Relaxed point defects in Pb2Nb2MgO10 (P21)

Each is one defect in a periodic cell, named by the atoms that it adds and removes. Nearby atoms may have rearranged, and its site needn't be the most stable one. Unless it was free, the lattice is the bulk crystal's, which may come from another functional.

Mo in place of one Nb atom (Mg8MoNb15O80Pb16, charge +1), loosely relaxed in r2SCAN:
120
Lattice="9.6345 0 0.0177 0 9.6351 0 -0.0264 0 16.1238" pbc="T T T"
O 2.132 0.942 0.914
O 6.914 0.975 0.916
Pb 3.643 2.399 0.878
Pb 8.428 2.432 0.875
O 0.27 3.92 0.878
O 5.103 3.904 0.887
O 2.115 5.774 0.91
O 6.961 5.762 0.932
Pb 3.614 7.249 0.868
Pb 8.458 7.225 0.852
O 0.282 8.718 0.875
O 5.08 8.746 0.888
Pb 1.153 4.858 2.648
O 7.515 8.184 2.641
Pb 5.959 0.053 2.659
O 9.355 1.486 2.663
O 4.498 1.571 2.712
O 7.572 3.313 2.683
O 2.705 3.356 2.668
Pb 6.046 4.76 2.664
O 4.556 6.318 2.656
O 9.325 6.384 2.69
O 2.746 8.119 2.674
Pb 1.241 9.591 2.65
Nb 8.326 7.333 4.233
O 2.198 1.048 4.275
O 7.029 1.003 4.284
Nb 8.525 2.305 4.289
Nb 3.484 2.535 4.302
O 0.252 3.787 4.269
O 4.995 3.849 4.309
O 2.244 5.793 4.266
O 7.009 5.868 4.266
Nb 3.714 7.124 4.283
O 5.043 8.637 4.288
O 0.176 8.68 4.277
Mg 1.231 0.026 5.745
Mg 1.215 4.829 5.745
Mg 5.998 0.052 5.764
O 9.354 1.498 5.823
O 7.526 3.35 5.769
Mg 6.056 4.854 5.75
O 4.552 6.321 5.813
O 9.368 6.33 5.751
O 2.711 8.161 5.765
O 7.525 8.158 5.838
O 4.491 1.567 5.875
O 2.704 3.347 5.892
Nb 8.4 2.609 7.345
O 5.046 3.83 7.349
Nb 8.622 7.251 7.265
Nb 3.59 7.436 7.342
O 2.209 1.005 7.366
O 6.985 0.997 7.37
Mo 3.81 2.496 7.383
O 0.235 3.884 7.368
O 2.174 5.82 7.356
O 7.021 5.786 7.368
O 0.281 8.67 7.362
O 5.057 8.718 7.382
O 2.693 3.36 8.65
O 4.557 1.496 8.68
O 4.568 6.277 8.747
Nb 1.231 0.229 8.778
O 9.365 1.465 8.762
O 7.42 3.402 8.777
Nb 1.284 4.931 8.777
Nb 6.077 5.058 8.849
O 9.407 6.248 8.79
O 2.627 8.214 8.779
O 7.5 8.171 8.775
Nb 6.244 9.601 8.789
O 6.911 0.922 10.349
O 2.104 0.952 10.349
O 0.29 3.872 10.318
O 5.088 3.915 10.318
O 2.126 5.708 10.345
O 0.273 8.728 10.325
O 5.08 8.728 10.313
Mg 3.589 2.428 10.382
Mg 8.392 2.415 10.394
O 6.923 5.772 10.382
Mg 3.582 7.231 10.387
Mg 8.451 7.233 10.391
Nb 1.091 9.541 11.845
O 4.591 1.419 11.863
O 9.4 1.404 11.872
O 2.606 3.414 11.863
O 7.394 3.418 11.877
Nb 1.096 4.719 11.851
Nb 5.882 4.698 11.895
O 4.587 6.215 11.866
O 9.422 6.213 11.873
O 2.588 8.234 11.866
O 7.402 8.239 11.857
Nb 5.899 9.559 11.853
O 2.052 0.893 13.479
O 6.878 0.892 13.478
Pb 3.545 2.372 13.495
Pb 8.384 2.376 13.493
O 0.282 3.884 13.473
O 5.071 3.897 13.503
O 2.08 5.693 13.473
O 6.872 5.711 13.473
Pb 3.564 7.2 13.485
Pb 8.368 7.206 13.476
O 0.26 8.721 13.47
O 5.082 8.723 13.476
O 4.482 1.445 15.243
O 7.462 3.331 15.243
O 9.301 6.263 15.231
O 2.626 8.123 15.238
Pb 1.206 0.032 15.269
Pb 6.031 0.027 15.275
O 9.285 1.444 15.27
O 2.642 3.305 15.267
Pb 1.216 4.843 15.267
Pb 6.041 4.867 15.29
O 4.498 6.288 15.259
O 7.449 8.12 15.251
